Relaxed structures from a DFT study of Ti on W's site at the 1/2⟨111⟩ edge dislocation in W (Im-3m)

They can include metastable forms and reference structures, such as a clean host or a free molecule. Learned potentials proposed many of the starting structures, and made any amorphous part.

The defect in the dipole's cell (TiW608), relaxed in PBEsol with the first 428 atoms held:
609
Lattice="39.8148 0 0 0.4843 31.2347 -2.5757 0 0 7.7272" pbc="T T T"
W 0.711 15.689 -1.291
W 3.355 15.82 -1.294
W 16.659 15.759 -1.286
W 6.01 15.929 -1.294
W 14.012 15.882 -1.284
W 8.679 15.984 -1.291
W 11.351 15.967 -1.287
W 0.592 20.234 -1.29
W 3.272 20.339 -1.292
W 16.762 20.297 -1.286
W 5.967 20.417 -1.292
W 11.377 20.444 -1.288
W 14.076 20.389 -1.286
W 8.672 20.455 -1.29
W 0.388 24.712 -1.285
W 3.152 24.807 -1.289
W 16.925 24.777 -1.291
W 5.909 24.88 -1.291
W 8.663 24.918 -1.29
W 11.415 24.911 -1.289
W 14.168 24.861 -1.289
W 19.92 29.047 -1.291
W 37.164 28.962 -1.287
W 40.011 29.091 -1.287
W 3.028 29.21 -1.289
W 17.08 29.177 -1.29
W 5.849 29.31 -1.29
W 14.257 29.289 -1.29
W 8.653 29.368 -1.291
W 11.45 29.361 -1.29
W 5.374 9.097 -0.057
W 7.901 9.272 -0.063
W 0.574 0.068 -0.001
W 17.627 0.074 -0.002
W 3.426 0.197 -0.001
W 14.772 0.211 -0.003
W 6.273 0.311 -0.003
W 11.928 0.324 0
W 9.102 0.365 -0.002
W 26.237 4.12 -0.001
W 29.012 4.095 0
W 31.789 4.123 0.001
W 23.455 4.192 0
W 34.573 4.195 0
W 20.657 4.295 0.002
W 37.372 4.295 -0.003
W 0.37 4.408 -0.006
W 17.84 4.415 0.005
W 3.21 4.536 -0.01
W 14.991 4.553 0.006
W 6.105 4.687 -0.01
W 12.079 4.715 -0.001
W 9.093 4.819 0
W 23.569 8.638 -0.002
W 26.292 8.576 -0.002
W 29.019 8.553 -0.001
W 31.748 8.574 0.001
W 34.474 8.634 0.002
W 20.855 8.729 0.001
W 37.193 8.722 -0.002
W 18.154 8.838 0.008
W 39.901 8.827 -0.008
W 2.76 8.949 -0.023
W 15.489 8.968 0.026
W 10.375 9.293 0.041
W 37.052 13.234 0.002
W 21.007 13.252 -0.003
W 18.364 13.384 -0.001
W 39.701 13.363 0
W 2.523 13.502 -0.004
W 15.731 13.528 0.002
W 5.157 13.643 -0.005
W 7.801 13.742 -0.004
W 13.098 13.666 0.002
W 10.452 13.753 0
W 39.592 17.923 -0.003
W 2.43 18.047 -0.005
W 5.097 18.148 -0.005
W 15.82 18.071 0.002
W 7.779 18.21 -0.003
W 10.468 18.217 0
W 13.151 18.166 0.002
W 39.41 22.452 0.003
W 2.308 22.552 -0.002
W 5.031 22.632 -0.004
W 15.933 22.578 -0.001
W 7.758 22.681 -0.003
W 10.486 22.687 -0.001
W 13.212 22.651 0
W 39.164 26.873 0.003
W 2.158 26.983 0
W 16.072 27.02 -0.002
W 4.952 27.076 -0.002
W 7.733 27.134 -0.003
W 10.508 27.145 -0.002
W 13.285 27.104 -0.001
W 21.919 31.124 0
W 36.119 31.087 -0.002
W 38.972 31.217 -0.001
W 12.895 9.13 0.063
W 7.845 6.914 1.249
W 25.276 1.925 1.288
W 28.078 1.872 1.288
W 30.875 1.887 1.288
W 22.458 2.027 1.288
W 33.685 1.962 1.288
W 36.509 2.071 1.286
W 19.623 2.152 1.289
W 39.346 2.193 1.285
W 2.385 2.325 1.284
W 16.77 2.29 1.288
W 13.895 2.44 1.286
W 5.261 2.468 1.286
W 8.141 2.579 1.282
W 11.014 2.568 1.288
W 28.098 6.325 1.287
W 30.85 6.332 1.288
W 22.591 6.436 1.289
W 25.346 6.362 1.287
W 33.605 6.383 1.288
W 19.829 6.534 1.292
W 36.365 6.465 1.286
W 17.058 6.646 1.3
W 39.13 6.564 1.281
W 2.091 6.674 1.271
W 4.908 6.789 1.259
W 14.248 6.765 1.31
W 11.331 6.902 1.325
W 25.418 10.831 1.284
W 28.12 10.79 1.286
W 30.826 10.796 1.288
W 33.528 10.847 1.29
W 22.728 10.913 1.284
W 36.219 10.936 1.29
W 20.054 11.022 1.287
W 38.894 11.047 1.287
W 17.401 11.149 1.293
W 1.731 11.175 1.279
W 4.355 11.326 1.27
W 14.775 11.3 1.302
W 6.958 11.479 1.267
W 9.565 11.543 1.288
W 12.173 11.461 1.306
W 38.766 15.598 1.287
W 1.592 15.734 1.284
W 17.539 15.714 1.289
W 14.896 15.844 1.292
W 4.239 15.86 1.281
W 12.24 15.945 1.29
W 6.899 15.955 1.283
W 9.57 15.986 1.287
W 1.483 20.271 1.284
W 4.169 20.369 1.283
W 6.868 20.435 1.285
W 12.278 20.431 1.289
W 14.973 20.361 1.29
W 9.574 20.457 1.287
W 1.309 24.746 1.289
W 4.072 24.835 1.286
W 15.086 24.836 1.286
W 6.828 24.898 1.285
W 9.58 24.921 1.286
W 12.332 24.899 1.287
W 38.115 29.006 1.289
W 1.141 29.131 1.288
W 18.025 29.135 1.285
W 3.97 29.246 1.286
W 6.786 29.336 1.285
W 12.383 29.343 1.285
W 15.196 29.255 1.286
W 9.586 29.374 1.285
W 3.644 8.994 2.544
W 6.228 9.16 2.504
W 8.746 9.3 2.54
W 18.579 0.028 2.575
W 1.525 0.112 2.575
W 4.377 0.238 2.574
W 15.724 0.166 2.573
W 7.218 0.338 2.571
W 12.874 0.291 2.574
W 10.042 0.362 2.574
W 27.163 4.106 2.575
W 29.937 4.099 2.576
W 32.716 4.143 2.576
W 24.384 4.164 2.575
W 35.505 4.226 2.575
W 21.591 4.258 2.577
W 38.308 4.331 2.572
W 1.313 4.449 2.568
W 18.781 4.373 2.579
W 15.946 4.505 2.583
W 4.167 4.583 2.566
W 7.089 4.737 2.574
W 13.058 4.661 2.581
W 10.076 4.81 2.566
W 24.476 8.614 2.573
W 27.2 8.563 2.574
W 29.928 8.555 2.576
W 32.656 8.59 2.577
W 21.758 8.696 2.575
W 35.381 8.661 2.577
W 19.052 8.8 2.581
W 38.098 8.755 2.572
W 0.982 8.865 2.564
W 16.375 8.921 2.593
W 13.754 9.07 2.625
W 11.222 9.255 2.642
W 35.28 13.158 2.579
W 19.244 13.339 2.574
W 37.936 13.276 2.577
W 0.766 13.408 2.574
W 16.608 13.479 2.577
W 3.401 13.55 2.571
W 13.976 13.623 2.578
W 6.037 13.683 2.571
W 11.336 13.732 2.577
W 8.685 13.758 2.573
W 0.66 17.966 2.572
W 16.705 18.033 2.577
W 3.317 18.084 2.57
W 14.043 18.138 2.578
W 5.99 18.174 2.571
W 8.675 18.219 2.573
W 11.364 18.205 2.576
W 0.498 22.487 2.577
W 16.838 22.548 2.574
W 3.215 22.581 2.572
W 14.12 22.63 2.576
W 5.939 22.653 2.572
W 8.667 22.688 2.573
W 11.395 22.68 2.575
W 40.102 26.911 2.577
W 3.09 27.016 2.574
W 17.005 26.986 2.572
W 5.88 27.1 2.573
W 8.658 27.144 2.573
W 11.433 27.137 2.574
W 14.212 27.08 2.574
W 37.07 31.13 2.574
W 20.015 31.216 2.575
W 3.022 6.712 3.841
W 5.87 6.835 3.829
W 5.223 11.382 3.842
W 7.826 11.514 3.846
W 26.212 1.9 3.864
W 29.01 1.869 3.864
W 31.81 1.906 3.864
W 23.399 1.989 3.863
W 34.625 1.996 3.863
W 20.57 2.109 3.864
W 37.454 2.111 3.861
W 0.48 2.236 3.86
W 17.724 2.243 3.864
W 3.342 2.372 3.86
W 14.856 2.39 3.862
W 6.223 2.512 3.862
W 11.973 2.532 3.86
W 9.099 2.584 3.859
W 26.263 6.345 3.862
W 29.015 6.322 3.863
W 31.768 6.345 3.864
W 23.51 6.408 3.863
W 34.524 6.407 3.863
W 20.75 6.499 3.866
W 37.286 6.497 3.86
W 0.238 6.599 3.854
W 17.984 6.607 3.872
W 15.193 6.724 3.884
W 8.96 6.919 3.85
W 12.319 6.864 3.899
W 26.318 10.813 3.861
W 29.022 10.786 3.862
W 31.728 10.808 3.864
W 23.624 10.882 3.859
W 34.427 10.874 3.866
W 20.943 10.983 3.861
W 37.113 10.971 3.865
W 18.283 11.105 3.866
W 39.78 11.088 3.86
W 2.609 11.222 3.852
W 15.648 11.246 3.874
W 13.041 11.413 3.883
W 10.437 11.53 3.874
W 39.646 15.643 3.862
W 18.419 15.668 3.863
W 2.473 15.778 3.858
W 15.778 15.802 3.867
W 5.124 15.897 3.857
W 13.127 15.916 3.867
W 7.788 15.974 3.86
W 10.46 15.981 3.864
W 39.518 20.195 3.863
W 2.377 20.306 3.859
W 15.868 20.331 3.865
W 5.068 20.395 3.859
W 7.77 20.447 3.861
W 13.178 20.412 3.865
W 10.476 20.453 3.863
W 39.28 24.678 3.868
W 2.231 24.778 3.863
W 16.005 24.808 3.861
W 4.99 24.859 3.861
W 7.746 24.911 3.861
W 10.498 24.919 3.862
W 13.25 24.882 3.862
W 39.063 29.049 3.864
W 18.971 29.092 3.86
W 2.086 29.171 3.863
W 16.137 29.217 3.861
W 4.91 29.28 3.861
W 13.319 29.319 3.861
W 7.72 29.356 3.861
W 10.518 29.371 3.861
W 16.676 0.12 5.149
W 5.325 0.277 5.149
W 13.822 0.253 5.149
W 8.161 0.356 5.148
W 36.438 4.259 5.149
W 39.246 4.369 5.146
W 2.259 4.491 5.142
W 5.133 4.634 5.141
W 11.078 4.768 5.137
W 25.384 8.593 5.149
W 39.001 8.79 5.146
W 1.873 8.905 5.135
W 4.513 9.043 5.108
W 7.064 9.223 5.073
W 20.125 13.295 5.148
W 1.645 13.455 5.149
W 4.278 13.598 5.146
W 6.918 13.717 5.147
W 38.711 17.879 5.149
W 1.544 18.008 5.147
W 4.206 18.118 5.146
W 6.884 18.195 5.147
W 4.122 22.608 5.147
W 6.848 22.669 5.148
W 17.939 26.949 5.147
W 6.806 27.119 5.148
W 9.583 27.148 5.149
W 15.141 27.052 5.149
W 39.438 0.025 5.15
W 2.475 0.155 5.151
W 10.984 0.347 5.151
W 25.311 4.14 5.151
W 28.088 4.098 5.151
W 30.863 4.108 5.152
W 22.524 4.224 5.152
W 33.644 4.167 5.151
W 19.72 4.334 5.154
W 16.896 4.459 5.158
W 14.028 4.606 5.156
W 8.095 4.783 5.159
W 28.11 8.556 5.15
W 30.838 8.562 5.152
W 33.565 8.611 5.153
W 22.663 8.666 5.15
W 36.287 8.69 5.151
W 19.952 8.763 5.154
W 17.263 8.878 5.163
W 14.616 9.017 5.187
W 12.057 9.2 5.225
W 9.556 9.3 5.156
W 36.167 13.195 5.154
W 38.819 13.319 5.152
W 17.486 13.431 5.151
W 14.854 13.577 5.154
W 12.218 13.703 5.154
W 9.568 13.762 5.15
W 17.589 17.992 5.153
W 14.932 18.106 5.154
W 9.572 18.221 5.15
W 12.259 18.189 5.153
W 1.403 22.52 5.151
W 15.027 22.606 5.151
W 9.577 22.69 5.15
W 12.304 22.668 5.151
W 38.225 26.834 5.155
W 1.223 26.947 5.152
W 4.022 27.047 5.15
W 12.358 27.123 5.15
W 35.168 31.045 5.15
W 20.968 31.17 5.151
W 38.021 31.173 5.15
W 27.145 1.883 6.44
W 29.943 1.875 6.44
W 32.746 1.932 6.439
W 24.338 1.955 6.439
W 35.567 2.032 6.438
W 21.515 2.067 6.44
W 18.675 2.197 6.44
W 38.399 2.151 6.436
W 1.431 2.28 6.436
W 15.814 2.339 6.439
W 4.301 2.42 6.437
W 12.933 2.49 6.436
W 7.182 2.55 6.436
W 10.057 2.582 6.439
W 27.181 6.332 6.438
W 29.933 6.325 6.439
W 24.428 6.383 6.439
W 32.686 6.362 6.44
W 35.444 6.435 6.438
W 21.671 6.467 6.441
W 38.208 6.53 6.435
W 1.163 6.636 6.426
W 18.907 6.569 6.446
W 3.961 6.749 6.413
W 6.849 6.882 6.393
W 27.219 10.799 6.437
W 29.924 10.788 6.439
W 32.629 10.825 6.441
W 21.835 10.947 6.436
W 24.52 10.855 6.435
W 35.324 10.903 6.442
W 38.005 11.008 6.439
W 0.849 11.131 6.433
W 19.167 11.063 6.44
W 16.523 11.196 6.447
W 3.483 11.273 6.424
W 6.089 11.435 6.417
W 8.694 11.537 6.429
W 37.886 15.553 6.44
W 16.128 6.685 6.456
W 13.293 6.811 6.466
W 10.273 6.922 6.451
W 13.906 11.357 6.457
W 11.304 11.501 6.455
W 19.299 15.623 -1.289
W 27.299 19.744 -1.305
W 29.898 19.71 -1.284
W 32.508 19.802 -1.269
W 24.702 19.895 -1.305
W 35.113 19.968 -1.275
W 22.083 20.053 -1.298
W 37.748 20.111 -1.284
W 19.434 20.183 -1.29
W 28.267 24.317 -1.308
W 25.302 24.436 -1.317
W 34.625 24.49 -1.264
W 22.472 24.556 -1.307
W 37.43 24.605 -1.277
W 19.691 24.673 -1.296
W 28.534 28.659 -1.29
W 31.409 28.688 -1.286
W 25.658 28.757 -1.287
W 34.29 28.817 -1.287
W 22.778 28.906 -1.29
W 31.717 24.355 -1.24
W 26.567 22.049 -0.08
W 29.024 13.022 -0.001
W 31.712 13.047 0.002
W 23.664 13.138 -0.005
W 26.338 13.056 -0.003
W 34.39 13.123 0.003
W 26.385 17.548 -0.007
W 29.033 17.48 0.001
W 31.68 17.523 0.004
W 34.319 17.642 0.003
W 23.747 17.672 -0.006
W 21.115 17.816 -0.002
W 36.952 17.786 0.001
W 18.474 17.95 0.001
W 29.062 21.956 -0.022
W 23.997 22.23 -0.033
W 34.085 22.195 0.042
W 36.722 22.336 0.016
W 21.344 22.366 -0.015
W 18.647 22.48 -0.004
W 27.502 26.48 0.002
W 30.482 26.454 -0.007
W 24.563 26.641 -0.008
W 33.452 26.599 0.007
W 36.333 26.749 0.007
W 21.699 26.784 -0.009
W 18.876 26.909 -0.005
W 27.61 30.898 -0.002
W 30.434 30.885 0.001
W 24.771 30.994 0
W 33.269 30.963 0.001
W 31.542 22.011 0.08
W 25.47 15.329 1.282
W 28.136 15.266 1.286
W 30.809 15.267 1.291
W 33.473 15.344 1.293
W 22.819 15.444 1.283
W 36.124 15.464 1.291
W 20.179 15.577 1.286
W 28.167 19.716 1.276
W 30.777 19.723 1.299
W 25.561 19.833 1.271
W 33.378 19.854 1.307
W 22.956 20.002 1.276
W 35.989 20.018 1.299
W 20.318 20.14 1.283
W 38.632 20.154 1.29
W 17.656 20.261 1.289
W 29.524 24.335 1.302
W 26.267 24.387 1.252
W 32.708 24.4 1.324
W 23.404 24.52 1.265
W 35.567 24.529 1.309
W 20.614 24.636 1.277
W 38.356 24.642 1.296
W 17.847 24.744 1.283
W 26.618 28.717 1.289
W 29.491 28.661 1.29
W 32.366 28.725 1.288
W 23.736 28.857 1.286
W 35.249 28.866 1.289
W 20.869 29.001 1.285
W 27.386 21.994 2.495
W 24.858 22.179 2.529
W 27.232 13.038 2.573
W 29.92 13.025 2.576
W 24.554 13.106 2.571
W 32.607 13.067 2.578
W 21.891 13.212 2.572
W 27.262 17.512 2.571
W 29.911 17.488 2.58
W 24.624 17.624 2.569
W 32.56 17.557 2.58
W 35.197 17.69 2.579
W 21.992 17.768 2.573
W 37.831 17.833 2.575
W 19.355 17.906 2.576
W 29.86 21.948 2.607
W 32.375 22.072 2.646
W 34.952 22.245 2.61
W 22.231 22.324 2.56
W 19.55 22.444 2.569
W 37.614 22.377 2.586
W 28.506 26.447 2.585
W 31.49 26.497 2.573
W 25.533 26.587 2.566
W 22.648 26.74 2.566
W 34.42 26.653 2.583
W 37.279 26.792 2.582
W 19.815 26.869 2.57
W 28.553 30.883 2.576
W 31.377 30.903 2.578
W 25.72 30.954 2.575
W 34.217 31.001 2.575
W 22.87 31.079 2.576
W 26.437 19.793 3.85
W 23.831 19.947 3.849
W 27.261 24.338 3.82
W 24.347 24.483 3.837
W 26.357 15.3 3.859
W 29.027 15.258 3.863
W 31.697 15.288 3.867
W 23.701 15.402 3.858
W 34.358 15.381 3.868
W 21.059 15.533 3.861
W 37.005 15.508 3.866
W 29.037 19.703 3.86
W 31.64 19.761 3.881
W 34.242 19.913 3.882
W 21.203 20.098 3.858
W 36.866 20.066 3.871
W 18.545 20.222 3.863
W 30.708 24.323 3.895
W 33.675 24.447 3.894
W 21.541 24.596 3.851
W 36.501 24.567 3.88
W 18.768 24.709 3.858
W 27.576 28.681 3.862
W 30.449 28.662 3.869
W 24.695 28.808 3.862
W 33.329 28.769 3.864
W 36.207 28.914 3.865
W 21.823 28.954 3.861
W 28.128 13.028 5.15
W 25.445 13.079 5.148
W 22.777 13.175 5.147
W 28.146 17.49 5.149
W 25.501 17.578 5.145
W 22.87 17.72 5.147
Ti 28.237 21.953 5.088
W 25.741 22.126 5.088
W 23.136 22.278 5.126
W 20.449 22.405 5.142
W 17.746 22.514 5.148
W 26.503 26.538 5.143
W 23.602 26.693 5.142
W 20.755 26.828 5.144
W 30.817 13.032 5.152
W 33.499 13.094 5.154
W 30.798 17.498 5.155
W 33.44 17.597 5.155
W 36.074 17.738 5.154
W 20.235 17.862 5.151
W 30.684 21.965 5.209
W 33.204 22.141 5.212
W 35.833 22.292 5.173
W 38.508 22.415 5.158
W 29.491 26.424 5.151
W 32.476 26.546 5.158
W 35.379 26.703 5.16
W 26.665 30.922 5.15
W 29.493 30.877 5.152
W 32.322 30.928 5.153
W 23.822 31.034 5.152
W 27.246 15.279 6.436
W 29.917 15.258 6.441
W 32.586 15.312 6.443
W 24.586 15.366 6.434
W 35.242 15.421 6.443
W 21.939 15.487 6.436
